Crystal record: LiTi3S4F2 (P-3m1)

LiTi3S4F2 was derived from LiMn3S4F2 (P-3m1; itself a constructed crystal) by replacing Mn by Ti.

Our DFT code relaxed the cell in r2SCAN+rVV10, with our DFT code's soft PAW datasets, plane waves to 500 eV, Gaussian smearing of 0.1 eV. That geometry also served for PBEsol+SOC (VASP). A copy was also relaxed with rVV10 (our DFT code).

Computing times, on virtual CPUs of a shared Intel Xeon server
Method | k-points | One run
r2SCAN+rVV10 (our DFT code) | 10×10×2 | 83 s on 1 CPU
rVV10 (our DFT code) | 10×10×2 | 69 s on 1 CPU
PBEsol+SOC (VASP) | 10×10×2 | not given
PBEsol+DMFT (w2dynamics) | 14×14×2 | not given
One run is the wall time to compute the 10-atom cell from scratch, at fixed geometry with those k-points, plus any analysis of its bands, orbitals and charges, which differs between methods. DMFT's k-points and times are for primitive cells, which can have fewer atoms, and one run covers its bands and all the iterations of its loop.

A machine-learned potential finds that this structure, once disturbed, distorts and gains at least 6 meV per atom. The formation energy's elemental references include the S8 molecule. Bulk LiTi3S4F2 was computed with parallel spins. At its relaxed geometry under rVV10, the lower of two antiparallel starts ends within 15 meV per magnetic atom, so the true order is left open.

The crystal is trigonal (P-3m1). Its primitive cell in POSCAR format:
LiTi3S4F2
1.0
1.712 2.9653 0
1.712 -2.9653 0
0 0 -15.4632
Li F S Ti
1 2 4 3
Direct
0 0 0
0.3333 0.6667 0.7469
0.6667 0.3333 0.2531
0.3333 0.6667 0.1049
0.6667 0.3333 0.8951
0.3333 0.6667 0.4085
0.6667 0.3333 0.5915
0 0 0.5
0 0 0.1995
0 0 0.8005

Method | Formation energy (eV/atom) | Spin moment per atom (μB) | Volume per atom (Å³) | Bulk modulus (GPa)
r2SCAN+rVV10 | −2.071 | 0.27 | 15.70 | n/a
rVV10 | −1.887 | 0.27 | 16.11 | 55
PBEsol+SOC | n/a | 0.27 | n/a | n/a

It has no band gap in r2SCAN+rVV10, and the states at the Fermi level are mainly Ti d. r2SCAN-L in the program VASP has no result, as it failed a test of convergence. The hybrid HSE06 in our DFT code has no result, as its electronic state failed the program's own checks. Dynamical mean-field theory (PBEsol+DMFT in w2dynamics; U = 4.6 eV and J = 0.57 eV on Ti d; a static U of 12 eV on F p and 3 eV on S p) describes the paramagnet at 600 K. Such results depend on U and J, and some true Mott insulators stay metals. The paramagnet is a metal whose quasiparticles are damped, so its mass enhancement is rough. It has a mass enhancement of 3.2 and unscreened d moments of up to 1.2 μB.

At 0 K, r2SCAN+rVV10 finds no imaginary vibration at the zone centre.